Relaxed structures from a DFT study of interstitial H near the interface of amorphous SiO2 on amorphous InGaZnO4 (model 2)

They can include metastable forms and reference structures, such as a clean host or a free molecule. Learned potentials proposed many of the starting structures, and made any amorphous part.

A periodic cell (Ga20HIn20O150Si35Zn20, net moment 1 μB), relaxed in r2SCAN:
246
Lattice="11 0 0 0 11 0 0 0 26.7144" pbc="T T T"
O 6.999 1.486 0.148
In 8.392 5.881 0.128
In 0.002 9.047 0.059
O 3.481 9.075 0.143
Zn 9.013 1.146 0.23
O 7.23 4.008 0.5
Zn 10.682 3.538 0.621
O 6.687 7.024 0.735
O 6.815 9.613 0.95
O 9.759 10.537 0.988
Ga 2.553 10.543 1.117
O 9.706 7.762 1.224
Zn 2.648 7.581 1.259
Zn 6.055 0.391 1.403
Zn 2.32 2.562 1.75
O 3.942 6.252 1.679
O 4.233 0.04 1.822
O 9.507 2.401 1.767
O 1.426 9.192 1.812
O 0.986 4.073 2.016
O 9.05 5.321 2.095
O 1.607 0.857 2.153
In 8.498 9.198 2.264
Zn 10.546 0.73 2.448
Zn 10.676 6.544 2.361
In 7.856 3.428 2.551
In 5.704 6.663 2.586
O 3.569 3.349 2.9
O 1.463 6.835 2.921
O 6.548 1.864 3.181
In 2.826 5.246 3.186
O 7.462 7.619 3.458
Ga 4.511 10.227 3.48
O 8.908 10.798 3.529
O 6.714 5.034 3.623
Ga 1.591 8.582 3.643
O 3.496 8.722 3.706
In 0.036 3.619 3.815
O 6.322 10.167 3.752
Ga 8.464 5.953 3.851
Zn 4.783 2.362 3.986
O 0.128 1.633 4.234
Zn 1.883 0.823 4.279
Ga 7.325 0.637 4.426
O 9.093 4.049 4.388
O 4.42 6.246 4.416
O 10.051 6.715 4.412
O 3.826 0.614 4.492
O 0.881 10.009 4.619
Zn 10.058 0.091 5.144
O 1.545 4.631 5.065
Zn 6.862 8.656 5.115
Ga 5.705 5.123 5.323
Ga 3.691 7.697 5.459
O 1.767 7.772 5.54
O 8.595 1.347 5.615
O 4.555 3.605 5.564
O 5.003 9 5.961
Ga 2.756 3.595 6.123
In 0.234 6.322 6.114
O 6.634 6.72 6.12
O 8.276 9.567 6.101
O 6.152 0.96 6.194
O 2.329 1.781 6.274
In 9.006 3.238 6.406
O 7.011 4.214 6.413
In 4.276 0.065 6.506
Ga 1.059 9.472 6.466
O 10.947 10.962 6.933
O 3.96 6.654 7.032
O 9.526 5.299 7.125
Zn 7.839 0.376 7.27
Zn 6.125 2.67 7.261
Ga 7.707 5.784 7.331
O 2.661 9.876 7.261
Ga 0.864 1.47 7.417
O 10.861 3.005 7.407
O 10.848 8.302 7.444
Zn 5.545 7.738 7.49
Ga 9.031 8.826 7.571
O 2.811 4.085 7.886
O 8.029 2.247 8.124
O 1.058 6.077 8.184
Ga 2.962 5.918 8.363
O 8.184 7.396 8.37
O 4.412 0.601 8.577
Zn 10.954 4.505 8.634
O 8.362 10.12 8.781
Zn 3.331 2.476 8.861
O 5.404 3.038 9.011
O 1.645 1.419 9.09
O 7.18 5.229 9.084
O 5.401 8.712 9.068
Ga 0.657 7.791 9.22
In 3.522 9.694 9.163
O 2.571 7.721 9.556
Ga 8.594 2.684 9.8
O 4.151 5.715 9.822
Ga 8.708 6.16 9.817
Ga 5.645 4.618 9.929
O 0.511 9.551 10.029
Zn 9.851 10.555 9.984
O 9.945 1.488 10.192
O 9.489 4.367 10.151
O 10.332 7.042 10.249
In 7.052 8.942 10.27
In 5.27 1.306 10.419
Ga 0.681 1.975 10.528
O 3.68 2.606 10.844
O 1.039 3.781 10.883
O 7.358 2.15 11.11
Ga 3.697 7.073 11.114
O 3.501 10.582 11.057
O 7.889 7.116 11.19
O 6.114 10.601 11.336
O 8.76 9.732 11.516
Ga 2.749 3.89 11.655
In 1.577 10.094 11.738
O 5.895 4.722 11.776
Zn 10.576 4.668 11.902
O 5.297 7.83 11.882
O 0.905 1.073 12.111
O 2.971 5.671 12.235
In 9.672 7.937 12.237
O 2.71 8.255 12.287
In 7.698 0.405 12.399
Zn 6.922 3.369 12.679
In 4.439 9.642 12.729
In 6.7 6.404 12.764
O 10.765 6.277 12.879
Zn 1.47 7.004 13.114
O 0.305 9.051 13.318
O 2.663 3.38 13.441
O 6.226 1.802 13.516
O 10.363 3.435 13.634
O 8.085 4.706 13.578
O 2.451 10.485 13.819
O 8.966 0.688 13.912
In 0.998 2.089 13.884
O 8.175 7.571 13.853
In 3.527 5.065 14.222
O 5.591 10.434 14.237
O 5.32 6.213 14.443
Si 1.149 9.839 14.487
Si 9.202 4.071 14.592
Si 5.648 0.952 14.773
O 0.188 0.046 15.041
O 2.2 6.458 15.071
Si 9.549 10.952 15.184
O 4.197 1.51 15.276
Si 8.18 8.092 15.375
O 9.023 9.453 15.412
O 8.35 3.024 15.505
Si 5.33 7.239 15.724
O 4.045 8.225 15.655
O 1.672 2.469 15.75
O 9.906 5.002 15.767
O 6.619 8.165 15.838
O 1.452 8.887 15.77
Si 2.536 7.73 16.008
O 6.627 1.124 16.081
Si 3.203 2.411 16.138
O 3.942 3.971 16.163
O 9.216 0.752 16.549
Si 8.013 1.827 16.525
O 8.831 7.188 16.542
O 5.127 6.236 16.993
Si 9.442 5.815 17.078
Si 4.715 4.737 17.417
O 2.55 7.438 17.616
O 3.172 1.964 17.696
O 6.002 3.925 17.874
O 8.386 5.012 18.006
O 7.994 2.374 18.055
O 10.628 6.244 18.143
O 0.714 0.783 18.343
Si 7.467 3.804 18.558
O 3.684 4.796 18.644
Si 1.962 1.798 18.735
Si 2.711 7.919 19.117
O 1.341 3.203 19.244
O 9.764 9.793 19.215
O 3.17 9.432 19.409
Si 10.82 0.023 19.464
Si 10.853 6.604 19.689
O 1.108 7.803 19.724
O 2.744 1.076 19.972
Si 3.846 5.369 20.149
O 3.52 6.95 20.07
H 0.881 8.76 20.099
O 7.408 3.848 20.17
O 10.065 1.127 20.371
O 9.727 7.484 20.439
O 0.988 10.197 20.362
O 0.328 5.299 20.497
Si 2.597 10.562 20.453
Si 9.221 9.027 20.6
Si 1.307 3.987 20.664
O 5.331 5.295 20.686
O 2.767 4.583 21.045
O 7.654 9.068 20.979
Si 6.523 4.465 21.388
O 7.796 0.568 21.788
Si 9.421 0.607 21.784
O 0.92 2.908 21.786
O 9.854 9.993 21.788
O 3.148 10.457 21.928
O 5.827 3.29 22.24
Si 7.211 10.082 22.217
O 7.361 5.494 22.267
O 5.622 9.956 22.297
O 10.021 1.535 22.943
Si 4.345 10.649 23.009
Si 0.434 2.309 23.21
O 4.783 1.162 23.32
O 8.735 7.505 23.343
O 9.649 5.117 23.394
Si 8.259 5.957 23.538
Si 5.266 2.674 23.614
O 7.864 9.856 23.68
O 1.372 1.26 24.022
O 3.928 3.42 24.184
O 0.43 3.533 24.228
O 0.977 6.04 24.273
O 3.818 9.939 24.336
Si 8.845 8.751 24.388
Si 10.78 4.969 24.52
O 6.44 2.825 24.726
O 3.256 7.374 24.804
O 10.309 9.202 24.812
O 7.573 5.708 24.941
Si 2.083 6.414 25.4
Si 3.988 8.715 25.383
O 5.584 8.474 25.457
Si 1.203 1.297 25.667
Si 3.459 3.558 25.733
O 8.123 8.318 25.786
O 2.76 4.997 25.93
O 10.226 4.969 26.055
O 10.773 1.857 26.174
O 2.37 2.4 26.24
O 1.543 10.839 26.257
Si 6.378 2.931 26.361
O 1.309 7.195 26.577
Si 6.718 8.402 26.584
O 4.768 3.2 26.651

A periodic cell (Ga20HIn20O150Si35Zn20, charge -1), relaxed in r2SCAN:
246
Lattice="11 0 0 0 11 0 0 0 26.7144" pbc="T T T"
In 8.347 5.72 0.023
O 6.975 1.429 0.125
In 0.044 9.059 0.146
O 3.6 9.151 0.119
Zn 9.015 1.189 0.204
O 7.244 3.909 0.502
Zn 10.714 3.575 0.601
O 6.727 6.862 0.794
Zn 5.886 0.115 0.885
O 6.819 9.453 0.935
O 9.751 10.606 1.002
Ga 2.584 10.604 1.066
Zn 2.758 7.652 1.227
O 9.848 7.934 1.478
Zn 2.356 2.621 1.656
O 3.979 6.284 1.694
O 4.259 0.11 1.789
O 9.543 2.457 1.787
O 1.536 9.239 1.807
O 1.008 4.14 2.007
O 1.643 0.918 2.135
O 9.061 5.361 2.061
In 8.508 9.28 2.307
Zn 10.569 0.783 2.42
Zn 10.735 6.523 2.357
In 7.881 3.458 2.57
In 5.725 6.696 2.624
O 3.518 3.363 2.938
O 1.504 6.873 2.948
In 2.835 5.282 3.169
O 6.597 2.042 3.385
Ga 4.574 10.295 3.444
O 7.47 7.666 3.483
O 6.748 5.085 3.64
Ga 1.645 8.62 3.62
O 8.926 10.881 3.552
O 3.555 8.781 3.715
In 0.048 3.631 3.774
Ga 8.491 6.008 3.811
O 6.364 10.21 3.774
Zn 4.797 2.42 3.983
Zn 1.921 0.851 4.217
O 0.166 1.662 4.238
Ga 7.348 0.701 4.439
O 9.135 4.08 4.389
O 4.427 6.271 4.424
O 10.07 6.719 4.432
O 3.855 0.649 4.476
O 0.922 10.035 4.598
Zn 10.089 0.132 5.135
O 1.529 4.652 5.071
Zn 6.866 8.703 5.124
Ga 5.722 5.144 5.318
Ga 3.71 7.734 5.458
O 1.786 7.798 5.545
O 4.552 3.653 5.578
O 8.625 1.362 5.664
O 5.022 9.024 5.986
Ga 2.753 3.627 6.116
In 0.245 6.332 6.112
O 6.629 6.733 6.124
O 8.296 9.581 6.1
O 6.165 0.968 6.229
O 2.365 1.806 6.278
In 9.026 3.263 6.403
O 7.029 4.225 6.395
Ga 1.075 9.485 6.441
In 4.282 0.089 6.495
O 10.972 10.974 6.912
O 3.954 6.683 7.03
O 9.535 5.31 7.13
Zn 6.14 2.688 7.248
O 2.671 9.897 7.249
Zn 7.851 0.393 7.284
Ga 7.718 5.794 7.31
Ga 0.883 1.484 7.392
O 10.88 3.02 7.405
O 10.851 8.322 7.426
Zn 5.559 7.739 7.489
Ga 9.033 8.839 7.57
O 2.786 4.117 7.88
O 8.024 2.279 8.123
O 1.043 6.093 8.168
Ga 2.944 5.954 8.349
O 8.18 7.405 8.35
O 4.41 0.6 8.575
Zn 10.989 4.496 8.666
Zn 3.32 2.501 8.842
O 8.349 10.124 8.78
O 5.37 3.053 8.975
O 7.155 5.245 9.05
O 1.653 1.422 9.068
O 5.392 8.706 9.063
Ga 0.633 7.811 9.205
In 3.524 9.696 9.15
O 2.543 7.741 9.537
Ga 8.573 2.686 9.804
O 4.122 5.736 9.804
Ga 8.688 6.16 9.797
Ga 5.616 4.635 9.886
O 0.469 9.567 10.007
Zn 9.804 10.569 10.018
O 9.462 4.372 10.134
O 9.94 1.501 10.155
O 10.303 7.056 10.215
In 7.023 8.932 10.28
In 5.245 1.316 10.409
Ga 0.676 1.983 10.494
O 3.663 2.622 10.827
O 1.028 3.806 10.791
O 3.471 10.569 11.04
O 7.315 2.118 11.074
Ga 3.669 7.062 11.126
O 7.852 7.102 11.161
O 6.065 10.595 11.301
O 8.706 9.717 11.509
Ga 2.72 3.905 11.638
O 5.852 4.718 11.716
In 1.543 10.095 11.707
Zn 10.556 4.647 11.882
O 5.27 7.836 11.866
O 0.897 1.082 12.065
O 2.962 5.665 12.239
In 9.639 7.92 12.228
O 2.674 8.248 12.266
In 7.597 0.37 12.431
Zn 6.843 3.349 12.627
In 6.659 6.379 12.745
In 4.368 9.619 12.745
O 10.765 6.272 12.82
Zn 1.453 7.004 13.161
O 0.269 9.052 13.258
O 2.563 3.387 13.403
O 8.045 4.678 13.428
O 6.13 1.798 13.461
O 10.298 3.383 13.513
O 8.974 0.701 13.816
O 8.146 7.54 13.801
O 2.406 10.487 13.766
In 0.938 2.06 13.869
O 5.566 10.444 14.189
In 3.437 5.023 14.278
O 5.266 6.156 14.392
Si 1.106 9.834 14.446
Si 9.126 4.022 14.471
Si 5.57 0.964 14.749
O 0.138 0.04 14.979
O 2.155 6.47 15.063
Si 9.495 10.965 15.123
O 4.119 1.518 15.226
Si 8.171 8.063 15.333
O 8.916 9.483 15.298
O 8.245 2.982 15.354
O 9.816 4.964 15.595
O 4.02 8.2 15.56
O 1.601 2.43 15.722
Si 5.284 7.188 15.682
O 1.42 8.882 15.698
O 6.61 8.063 15.797
O 6.564 1.125 16.031
Si 2.511 7.747 16.024
Si 3.115 2.353 16.168
O 3.803 3.942 16.191
O 8.956 7.209 16.435
O 9.159 0.779 16.465
Si 7.952 1.845 16.465
Si 9.409 5.752 16.95
O 5.037 6.19 16.928
Si 4.601 4.724 17.437
O 2.531 7.539 17.602
O 3.134 1.822 17.676
O 5.876 3.864 17.827
O 8.187 5.056 17.753
O 7.95 2.437 17.963
O 10.66 5.881 17.951
Si 7.372 3.855 18.459
O 0.775 0.706 18.657
O 3.625 4.863 18.68
Si 2.072 1.681 18.893
Si 2.431 7.91 19.181
O 1.527 3.147 19.289
Si 10.755 6.355 19.515
O 2.672 9.466 19.479
O 10.051 9.736 19.573
O 1.01 7.361 19.672
Si 10.882 0.082 19.901
O 9.43 7.175 19.916
O 3.001 1.023 20.048
O 3.579 7.121 19.988
O 7.344 3.961 20.061
Si 3.778 5.539 20.159
O 0.058 5.023 20.411
O 9.911 1.266 20.461
Si 1.289 3.993 20.645
O 5.254 5.361 20.724
Si 9.495 8.65 20.721
Si 2.567 10.586 20.668
O 2.624 4.842 21.035
O 1.002 10.719 21.046
O 7.969 8.996 21.186
Si 6.502 4.547 21.328
H 10.524 8.369 21.714
O 1.082 2.913 21.819
Si 9.25 0.98 21.936
O 3.474 10.257 21.922
O 7.63 0.821 22
O 5.877 3.362 22.219
O 7.415 5.533 22.191
O 9.536 10.453 22.324
O 6.003 9.909 22.399
Si 7.67 10.143 22.372
O 9.882 2.072 22.968
Si 4.677 10.568 22.952
O 4.867 1.152 23.229
Si 0.431 2.451 23.208
O 9.668 5.072 23.421
Si 5.325 2.646 23.536
Si 8.267 5.912 23.509
O 8.786 7.446 23.466
O 1.234 1.276 24.01
O 7.874 9.807 24.016
O 3.97 3.379 24.135
O 0.622 3.652 24.269
O 0.953 6.169 24.31
O 4.119 9.98 24.367
Si 10.827 5.024 24.515
Si 8.917 8.681 24.51
O 6.457 2.789 24.709
O 3.25 7.449 24.799
O 7.506 5.569 24.867
O 10.394 9.084 24.943
Si 2.108 6.466 25.399
Si 4.1 8.722 25.354
O 5.643 8.25 25.5
Si 1.173 1.331 25.633
Si 3.473 3.568 25.654
O 2.813 5.029 25.862
O 8.252 8.066 25.922
O 10.253 5.003 26.061
O 10.766 1.909 26.199
O 2.364 2.433 26.213
Si 6.357 2.884 26.323
O 1.548 10.889 26.252
O 4.758 3.19 26.625
O 1.381 7.188 26.649
Si 6.788 8.204 26.597

A periodic cell (Ga20HIn20O150Si35Zn20, charge +1), relaxed in r2SCAN:
246
Lattice="11 0 0 0 11 0 0 0 26.7144" pbc="T T T"
O 6.987 1.437 0.129
In 8.413 5.716 0.125
O 3.532 9.056 0.123
Zn 9.008 1.143 0.238
In 0.05 9.028 0.176
O 7.221 3.94 0.547
Zn 10.733 3.484 0.642
O 6.803 6.947 0.745
O 6.828 9.513 0.934
O 9.754 10.512 0.957
Zn 5.956 0.228 1.125
Ga 2.577 10.52 1.098
Zn 2.705 7.563 1.248
O 9.754 7.782 1.284
O 4.003 6.239 1.667
O 4.245 0.019 1.82
O 9.516 2.372 1.77
Zn 2.353 2.536 1.765
O 1.489 9.17 1.83
O 1.017 4.05 2.032
O 1.625 0.831 2.123
O 9.1 5.293 2.102
In 8.5 9.201 2.297
Zn 10.721 6.516 2.373
Zn 10.564 0.726 2.453
In 7.896 3.401 2.608
In 5.759 6.643 2.588
O 3.581 3.331 2.927
O 1.519 6.82 2.904
In 2.876 5.238 3.188
O 6.592 1.932 3.31
O 7.502 7.61 3.464
Ga 4.574 10.227 3.491
O 8.959 10.811 3.52
O 6.768 5.039 3.637
Ga 1.649 8.557 3.663
O 3.551 8.718 3.705
In 0.089 3.61 3.843
O 6.385 10.161 3.75
Ga 8.511 5.943 3.858
Zn 4.819 2.37 4.017
O 0.174 1.621 4.227
Zn 1.923 0.807 4.293
Ga 7.359 0.647 4.449
O 9.15 4.039 4.402
O 4.462 6.242 4.403
O 10.105 6.692 4.409
O 3.867 0.604 4.497
O 0.927 9.993 4.616
O 1.574 4.637 5.071
Zn 6.904 8.654 5.131
Zn 10.088 0.072 5.155
Ga 5.737 5.122 5.333
Ga 3.737 7.693 5.458
O 1.807 7.753 5.535
O 8.646 1.34 5.638
O 4.572 3.624 5.576
O 5.047 8.998 5.955
Ga 2.779 3.603 6.137
In 0.253 6.324 6.146
O 6.662 6.717 6.111
O 8.346 9.556 6.077
O 6.196 0.947 6.214
O 2.356 1.789 6.261
In 9.047 3.239 6.431
O 7.045 4.207 6.404
In 4.322 0.056 6.519
Ga 1.098 9.47 6.469
O 10.996 10.963 6.925
O 3.999 6.643 7.019
O 9.554 5.301 7.098
Zn 7.885 0.382 7.295
Zn 6.167 2.669 7.274
Ga 7.744 5.782 7.319
O 2.707 9.862 7.253
Ga 0.897 1.476 7.415
O 10.911 3.023 7.413
O 10.881 8.302 7.432
Zn 5.582 7.728 7.494
Ga 9.059 8.825 7.575
O 2.818 4.101 7.894
O 8.055 2.259 8.13
O 1.079 6.078 8.184
O 8.208 7.389 8.346
Ga 2.985 5.944 8.362
O 4.433 0.611 8.577
Zn 0.059 4.469 8.719
O 8.383 10.114 8.773
Zn 3.353 2.492 8.864
O 5.413 3.051 9.001
O 5.427 8.736 9.04
O 1.681 1.419 9.081
O 7.201 5.228 9.06
Ga 0.673 7.804 9.228
In 3.546 9.706 9.172
O 2.586 7.733 9.534
Ga 8.611 2.686 9.815
O 4.18 5.744 9.804
Ga 8.723 6.159 9.811
Ga 5.665 4.634 9.917
O 0.513 9.565 10.022
Zn 9.838 10.559 10.018
O 9.502 4.37 10.147
O 9.976 1.493 10.151
O 10.335 7.056 10.228
In 7.034 8.931 10.303
In 5.282 1.332 10.43
Ga 0.706 1.976 10.514
O 3.691 2.628 10.841
O 1.049 3.807 10.802
O 7.364 2.142 11.097
Ga 3.711 7.073 11.123
O 3.499 10.589 11.053
O 7.89 7.108 11.174
O 6.103 10.614 11.305
O 8.738 9.726 11.515
Ga 2.746 3.909 11.649
O 5.917 4.73 11.746
In 1.575 10.106 11.734
Zn 10.588 4.661 11.913
O 5.316 7.86 11.851
O 0.921 1.095 12.097
O 2.991 5.678 12.226
In 9.668 7.935 12.244
O 2.718 8.259 12.267
In 7.641 0.385 12.438
Zn 6.938 3.381 12.668
O 10.791 6.291 12.844
In 6.698 6.404 12.77
In 4.407 9.637 12.75
Zn 1.475 7.043 13.165
O 0.315 9.055 13.293
O 2.597 3.414 13.421
O 6.198 1.825 13.476
O 8.091 4.73 13.529
O 10.352 3.457 13.604
O 8.176 7.575 13.828
O 2.455 10.481 13.791
O 8.995 0.716 13.851
In 0.963 2.094 13.891
O 5.623 10.463 14.18
In 3.474 5.077 14.253
O 5.286 6.223 14.404
Si 1.15 9.848 14.477
Si 9.187 4.092 14.573
Si 5.631 0.98 14.748
O 0.184 0.067 14.992
O 2.181 6.501 15.081
Si 9.541 10.976 15.145
O 4.174 1.527 15.221
O 8.992 9.485 15.342
O 8.314 3.024 15.433
Si 8.178 8.103 15.356
O 4.035 8.239 15.616
O 1.659 2.466 15.735
O 9.866 5.011 15.75
Si 5.309 7.239 15.702
O 6.611 8.152 15.795
O 1.442 8.912 15.755
O 6.614 1.139 16.042
Si 3.189 2.412 16.123
O 3.903 3.984 16.141
Si 2.53 7.766 16.052
O 9.207 0.782 16.499
Si 7.999 1.85 16.49
O 8.862 7.224 16.511
O 5.106 6.224 16.953
Si 9.408 5.826 17.076
Si 4.666 4.745 17.417
O 2.557 7.523 17.638
O 3.205 1.963 17.666
O 5.93 3.893 17.864
O 8.263 5.053 17.923
O 7.979 2.408 18.006
O 10.572 6.171 18.153
O 0.777 0.78 18.366
Si 7.411 3.821 18.518
O 3.641 4.828 18.64
Si 2.039 1.778 18.759
O 1.394 3.18 19.242
Si 2.584 7.914 19.206
O 9.876 9.783 19.218
Si 10.867 0.061 19.508
O 3.002 9.448 19.494
Si 10.862 6.545 19.706
O 1.133 7.533 19.791
O 2.892 1.085 19.956
O 3.649 7.03 20.021
O 7.369 3.844 20.133
Si 3.798 5.436 20.141
O 9.93 1.145 20.294
O 9.688 7.434 20.426
O 0.125 5.145 20.506
Si 9.285 8.997 20.547
Si 2.545 10.618 20.523
Si 1.256 3.981 20.642
O 0.943 10.517 20.606
O 5.255 5.22 20.733
O 7.684 9.082 20.869
O 2.654 4.719 21.022
Si 6.475 4.4 21.365
Si 9.376 0.616 21.724
O 7.753 0.577 21.789
O 0.978 2.849 21.771
O 9.795 9.986 21.817
O 3.116 10.538 22.01
Si 7.175 10.068 22.077
O 5.837 3.193 22.232
O 5.587 9.947 22.16
O 7.32 5.398 22.291
O 10.012 1.511 22.905
Si 4.375 10.619 22.993
Si 0.443 2.253 23.163
O 8.732 7.412 23.298
O 4.872 1.083 23.45
O 9.631 5.023 23.422
Si 8.242 5.857 23.523
Si 5.293 2.626 23.623
O 7.733 9.771 23.595
H 10.819 9.474 23.948
O 1.321 1.169 24.02
O 3.937 3.367 24.184
O 0.467 3.468 24.213
O 0.949 6.008 24.298
Si 8.696 8.683 24.264
O 3.917 9.837 24.317
Si 10.79 4.886 24.514
O 6.456 2.857 24.747
O 10.237 9.209 24.675
O 3.268 7.301 24.829
O 7.578 5.708 24.955
Si 2.076 6.361 25.41
Si 4.042 8.632 25.371
O 5.63 8.323 25.472
Si 1.187 1.248 25.656
Si 3.449 3.499 25.721
O 8.207 8.349 25.762
O 2.725 4.932 25.946
O 10.251 4.884 26.062
O 10.772 1.816 26.19
O 2.373 2.322 26.228
O 1.5 10.762 26.244
Si 6.36 2.898 26.373
O 1.316 7.197 26.575
Si 6.787 8.299 26.569
O 4.75 3.149 26.666

A periodic cell (Ga20HIn20O150Si35Zn20, charge -1), relaxed in r2SCAN:
246
Lattice="11 0 0 0 11 0 0 0 26.7144" pbc="T T T"
O 4.775 3.213 0.002
In 10.981 9.049 0.046
In 8.441 5.868 0.128
O 3.504 9.066 0.115
O 7.004 1.533 0.182
Zn 9.027 1.192 0.262
Zn 10.733 3.546 0.635
O 7.239 4.043 0.631
O 6.713 6.963 0.76
Zn 5.88 0.229 0.919
O 6.776 9.535 0.885
O 9.734 10.559 1.004
Ga 2.546 10.509 1.108
Zn 2.662 7.568 1.209
O 9.709 7.813 1.274
Zn 2.372 2.536 1.733
O 3.947 6.247 1.686
O 4.235 0.057 1.778
O 9.555 2.439 1.84
O 1.438 9.165 1.813
O 1.043 4.071 2.03
O 9.107 5.357 2.133
O 1.634 0.837 2.183
In 8.459 9.253 2.25
Zn 10.697 6.601 2.376
Zn 10.573 0.726 2.455
In 7.898 3.461 2.622
In 5.715 6.661 2.585
O 3.536 3.325 2.982
O 1.479 6.837 2.95
In 2.821 5.24 3.173
O 6.605 2.019 3.389
Ga 4.569 10.275 3.447
O 7.461 7.66 3.455
O 8.932 10.823 3.545
Ga 1.633 8.593 3.636
O 6.754 5.089 3.656
O 3.538 8.767 3.703
In 0.042 3.601 3.781
O 6.364 10.197 3.764
Ga 8.489 6.014 3.857
Zn 4.818 2.399 4.037
Zn 1.918 0.83 4.274
O 0.16 1.638 4.266
Ga 7.361 0.675 4.437
O 9.149 4.093 4.431
O 4.428 6.258 4.407
O 3.863 0.626 4.492
O 10.051 6.784 4.456
O 0.916 10.012 4.617
O 1.523 4.641 5.079
Zn 6.878 8.689 5.113
Zn 10.078 0.093 5.152
Ga 5.717 5.15 5.333
Ga 3.714 7.715 5.447
O 1.791 7.777 5.547
O 4.557 3.651 5.609
O 8.63 1.353 5.658
O 5.025 9.009 5.968
Ga 2.749 3.623 6.128
In 0.236 6.326 6.126
O 6.642 6.736 6.119
O 8.299 9.577 6.1
O 6.17 0.964 6.234
O 2.355 1.802 6.28
In 9.034 3.254 6.429
O 7.031 4.227 6.403
In 4.301 0.064 6.509
Ga 1.08 9.474 6.459
O 10.975 10.965 6.928
O 3.974 6.661 7.017
O 9.541 5.31 7.135
Zn 7.853 0.392 7.292
Zn 6.138 2.692 7.256
Ga 7.726 5.795 7.317
O 2.68 9.886 7.258
Ga 0.879 1.478 7.407
O 10.882 3.017 7.438
O 10.854 8.315 7.435
Zn 5.559 7.742 7.49
Ga 9.034 8.837 7.577
O 2.785 4.112 7.894
O 8.027 2.274 8.13
O 1.054 6.09 8.18
Ga 2.958 5.955 8.35
O 8.178 7.405 8.354
O 4.41 0.614 8.582
Zn 0.028 4.484 8.715
Zn 3.327 2.491 8.844
O 8.352 10.123 8.782
O 5.387 3.061 8.99
O 1.658 1.411 9.079
O 7.171 5.242 9.056
O 5.392 8.732 9.05
Ga 0.64 7.812 9.217
In 3.517 9.716 9.173
O 2.554 7.743 9.529
Ga 8.581 2.691 9.812
O 4.157 5.758 9.791
Ga 8.692 6.166 9.811
Ga 5.635 4.642 9.905
O 0.479 9.572 10.016
Zn 9.805 10.562 10.025
O 9.942 1.496 10.159
O 9.461 4.375 10.159
O 10.302 7.067 10.222
In 7.009 8.938 10.295
In 5.263 1.342 10.42
Ga 0.677 1.971 10.503
O 3.662 2.63 10.824
O 1.007 3.806 10.782
O 7.333 2.142 11.092
Ga 3.677 7.074 11.116
O 3.462 10.585 11.061
O 7.85 7.108 11.174
O 6.07 10.617 11.296
O 8.7 9.725 11.518
Ga 2.704 3.907 11.625
O 5.887 4.728 11.735
In 1.535 10.099 11.734
Zn 10.539 4.641 11.916
O 5.275 7.861 11.86
O 0.888 1.091 12.088
O 2.965 5.668 12.206
In 9.626 7.931 12.248
O 2.673 8.25 12.254
In 7.6 0.38 12.446
Zn 6.91 3.381 12.659
O 10.745 6.28 12.826
In 6.652 6.403 12.771
In 4.357 9.63 12.762
Zn 1.442 7.008 13.136
O 0.262 9.056 13.268
O 2.532 3.403 13.385
O 6.178 1.824 13.467
O 8.051 4.727 13.525
O 10.306 3.453 13.606
O 8.982 0.711 13.833
O 8.127 7.569 13.822
O 2.407 10.454 13.796
In 0.914 2.077 13.889
In 3.435 5.032 14.249
O 5.589 10.471 14.171
O 5.236 6.195 14.395
Si 1.098 9.817 14.477
Si 9.14 4.09 14.579
Si 5.589 0.99 14.741
O 0.139 0.036 14.999
O 2.114 6.454 14.998
Si 9.495 10.97 15.144
O 4.126 1.549 15.155
O 8.909 9.489 15.323
O 8.269 3.016 15.428
Si 8.11 8.098 15.353
O 3.952 8.176 15.624
O 1.618 2.458 15.716
O 9.806 5.019 15.747
Si 5.244 7.203 15.708
O 1.368 8.842 15.721
O 6.537 8.136 15.769
O 6.564 1.151 16.04
Si 2.439 7.681 16.033
Si 3.143 2.383 16.125
O 3.843 3.967 16.139
O 9.154 0.779 16.487
Si 7.953 1.852 16.504
O 8.8 7.225 16.502
O 5.081 6.178 16.948
Si 9.338 5.826 17.085
Si 4.621 4.705 17.426
O 3.218 1.884 17.624
O 2.405 7.299 17.572
O 5.891 3.836 17.825
O 8.169 5.054 17.892
O 7.955 2.412 18.015
O 10.485 6.148 18.164
O 0.849 0.647 18.459
Si 7.352 3.816 18.526
O 3.639 4.771 18.669
Si 2.187 1.55 18.834
Si 2.497 7.878 19.114
O 2.721 9.44 19.158
O 1.577 2.981 19.344
O 10.047 9.644 19.372
Si 10.832 6.43 19.737
Si 0.042 10.935 19.681
O 3.151 0.776 19.827
O 1.138 7.344 19.815
O 3.67 7.052 19.88
O 7.301 3.884 20.133
Si 3.768 5.475 20.139
O 10.022 1.024 20.377
O 0.08 4.961 20.412
O 9.69 7.314 20.515
Si 1.299 3.893 20.641
Si 9.352 8.904 20.681
Si 2.753 10.396 20.707
O 5.199 5.235 20.8
O 1.108 10.55 20.83
O 2.604 4.793 21.017
O 7.737 9.033 20.979
Si 6.447 4.436 21.406
H 3.209 9.131 21.359
Si 9.468 0.518 21.813
O 1.038 2.85 21.844
O 7.841 0.526 21.874
O 9.858 9.896 21.924
O 3.285 0.256 22.124
Si 7.224 10.036 22.19
O 5.88 3.201 22.291
O 7.304 5.447 22.307
O 5.625 10.005 22.261
O 10.079 1.464 22.971
Si 4.448 10.794 23.077
Si 0.491 2.23 23.208
O 9.595 4.984 23.428
O 8.804 7.409 23.375
Si 8.243 5.888 23.548
Si 5.41 2.654 23.721
O 7.786 9.728 23.699
O 5.202 1.067 23.785
O 1.399 1.215 24.099
O 3.992 3.333 24.223
O 0.438 3.453 24.264
O 0.929 5.987 24.286
O 3.868 9.894 24.303
Si 8.844 8.694 24.364
Si 10.763 4.878 24.511
O 6.546 3.054 24.825
O 3.206 7.342 24.807
O 10.283 9.2 24.834
O 7.573 5.697 24.979
Si 3.982 8.678 25.33
Si 2.046 6.37 25.39
O 5.563 8.331 25.448
Si 1.208 1.28 25.704
Si 3.479 3.524 25.741
O 8.148 8.234 25.794
O 2.749 4.955 25.919
O 10.23 4.921 26.071
O 10.8 1.852 26.269
O 2.403 2.361 26.304
O 1.505 10.811 26.303
Si 6.396 3.013 26.433
Si 6.72 8.291 26.536
O 1.288 7.149 26.593
